Relaxed surfaces of NaSb (P21/c)

Miller indices refer to the conventional cell with roughly a = 6.8 Å, b = 6.3 Å, c = 12.5 Å, beta = 117.6°. A slab's termination, or an adsorbate's site, needn't be the most stable one. Unless it was free, the lattice is the bulk crystal's, which may come from another functional.

A (100) slab (16 Na and 16 Sb atoms), relaxed in r2SCAN+rVV10:
32
Lattice="6.3 0 0 0 12.3696 0 0 0 24.0468" pbc="T T F"
Na 4.032 3.299 7.487
Na 0.743 5.973 7.485
Na 5.418 9.483 7.487
Na 2.407 12.158 7.485
Sb 5.513 0.392 7.773
Sb 0.941 2.683 7.755
Sb 3.937 6.577 7.773
Sb 2.209 8.867 7.755
Sb 2.387 2.68 10.212
Sb 0.763 8.865 10.212
Sb 4.124 0.379 10.268
Sb 5.326 6.564 10.268
Na 5.564 3.32 10.636
Na 2.19 5.915 10.618
Na 3.886 9.505 10.636
Na 0.96 12.1 10.618
Na 5.34 0.27 13.429
Na 2.414 2.865 13.411
Na 4.11 6.454 13.429
Na 0.736 9.05 13.411
Sb 5.537 3.505 13.835
Sb 0.974 5.805 13.779
Sb 3.913 9.689 13.835
Sb 2.176 11.99 13.779
Sb 4.091 3.502 16.292
Sb 2.363 5.793 16.273
Sb 5.359 9.687 16.292
Sb 0.787 11.978 16.273
Na 3.893 0.212 16.561
Na 0.882 2.886 16.56
Na 5.557 6.396 16.561
Na 2.268 9.071 16.56

A (001) slab (8 Na and 8 Sb atoms), relaxed in r2SCAN+rVV10:
16
Lattice="6.3 0 0 0 6.7372 0 0 0 24.9394" pbc="T T F"
Na 5.348 0.136 7.669
Sb 2.17 0.387 8.079
Na 3.699 3.116 8.985
Sb 0.54 2.515 9.126
Sb 3.697 6.046 10.24
Na 0.615 5.351 10.58
Sb 5.3 1.454 11.304
Na 2.111 1.512 12.006
Na 4.189 4.147 12.933
Sb 1 4.204 13.635
Na 5.685 0.307 14.359
Sb 2.603 6.35 14.7
Sb 5.76 3.144 15.813
Na 2.601 2.543 15.955
Sb 4.13 5.272 16.86
Na 0.952 5.523 17.27

A (101) slab (24 Na and 24 Sb atoms), relaxed in r2SCAN+rVV10:
48
Lattice="6.3 0 0 0 16.5724 0 0 0 30.2643" pbc="T T F"
Na 4.154 1.06 7.51
Sb 1.013 0.887 7.981
Na 2.545 14.67 8.843
Sb 5.686 15.279 8.91
Na 5.474 12.148 9.722
Sb 2.613 1.86 10.158
Sb 2.256 11.73 10.201
Na 5.766 2.443 10.436
Na 0.779 8.962 10.98
Sb 3.982 9.603 11.046
Sb 4.218 16.265 11.18
Na 1.069 15.81 11.732
Na 4.05 6.462 11.923
Sb 0.962 6.036 12.402
Sb 0.809 12.624 12.489
Na 3.939 13.368 12.646
Na 2.453 3.157 13.067
Sb 5.593 3.9 13.282
Sb 5.362 10.508 13.378
Na 2.222 10.053 13.923
Na 5.346 0.747 14.155
Sb 2.213 0.281 14.713
Sb 2.41 6.918 14.693
Na 5.578 7.631 14.869
Na 0.722 13.981 15.395
Sb 4.087 4.759 15.552
Sb 3.89 14.693 15.571
Na 0.954 4.293 16.11
Na 4.078 11.558 16.341
Sb 0.938 11.104 16.886
Sb 0.707 1.139 16.982
Na 3.847 1.882 17.198
Na 2.361 8.243 17.618
Sb 5.491 8.988 17.775
Sb 5.337 15.576 17.863
Na 2.25 15.15 18.341
Na 5.231 5.801 18.533
Sb 2.082 5.347 19.084
Sb 2.318 12.009 19.218
Na 5.521 12.65 19.285
Na 0.533 2.597 19.828
Sb 3.687 3.179 20.107
Sb 4.044 9.882 20.064
Na 0.826 9.464 20.542
Sb 0.614 6.332 21.354
Na 3.755 6.942 21.421
Sb 5.287 4.152 22.283
Na 2.146 3.979 22.754

A (10-1) slab (16 Na and 16 Sb atoms), relaxed in r2SCAN+rVV10:
32
Lattice="6.3 0 0 0 11.0521 0 0 0 29.5165" pbc="T T F"
Na 2.589 2.551 7.628
Sb 5.706 2.61 8.119
Sb 1.015 4.635 9.368
Na 4.133 5.257 9.46
Sb 4.148 1.279 10.135
Na 1.039 0.685 10.195
Na 0.688 7.473 10.877
Sb 2.522 3.296 11.414
Sb 3.873 7.852 11.387
Na 5.661 3.531 12.092
Sb 2.143 9.798 12.609
Na 5.278 10.527 12.697
Na 2.132 5.782 13.484
Sb 5.245 6.471 13.472
Na 2.507 1.649 14.149
Sb 0.639 8.477 14.644
Sb 5.661 1.918 14.873
Na 3.793 8.746 15.367
Sb 1.055 3.923 16.044
Na 4.168 4.612 16.032
Na 1.022 10.92 16.819
Sb 4.157 0.597 16.907
Na 0.639 6.864 17.424
Sb 2.427 2.543 18.129
Sb 3.778 7.099 18.103
Na 5.612 2.921 18.64
Na 5.261 9.709 19.322
Sb 2.152 9.116 19.381
Na 2.167 5.138 20.056
Sb 5.285 5.76 20.149
Sb 0.594 7.785 21.398
Na 3.711 7.844 21.888

A (10-2) slab (16 Na and 16 Sb atoms), relaxed in r2SCAN+rVV10:
32
Lattice="6.3 0 0 0 13.4934 0 0 0 24.9448" pbc="T T F"
Na 2.706 3.923 7.651
Na 0.444 10.67 7.651
Sb 5.832 3.772 8.084
Sb 3.618 10.519 8.084
Na 1.14 1.133 9.11
Na 2.01 7.88 9.11
Sb 4.258 1.663 9.243
Sb 5.192 8.41 9.243
Sb 1.079 4.979 10.181
Sb 2.071 11.725 10.181
Na 4.258 5.578 10.533
Na 5.192 12.325 10.533
Sb 2.699 2.896 11.331
Sb 0.451 9.643 11.331
Na 5.785 2.746 12.055
Na 3.665 9.493 12.055
Na 2.635 0.098 12.889
Na 0.515 6.845 12.889
Sb 3.601 6.695 13.614
Sb 5.849 13.442 13.614
Na 2.042 4.013 14.412
Na 1.108 10.759 14.412
Sb 5.221 4.612 14.764
Sb 4.229 11.359 14.764
Sb 1.108 1.181 15.702
Sb 2.042 7.928 15.702
Na 4.29 1.711 15.835
Na 5.16 8.458 15.835
Sb 0.468 5.819 16.861
Sb 2.682 12.566 16.861
Na 3.594 5.668 17.294
Na 5.856 12.415 17.294
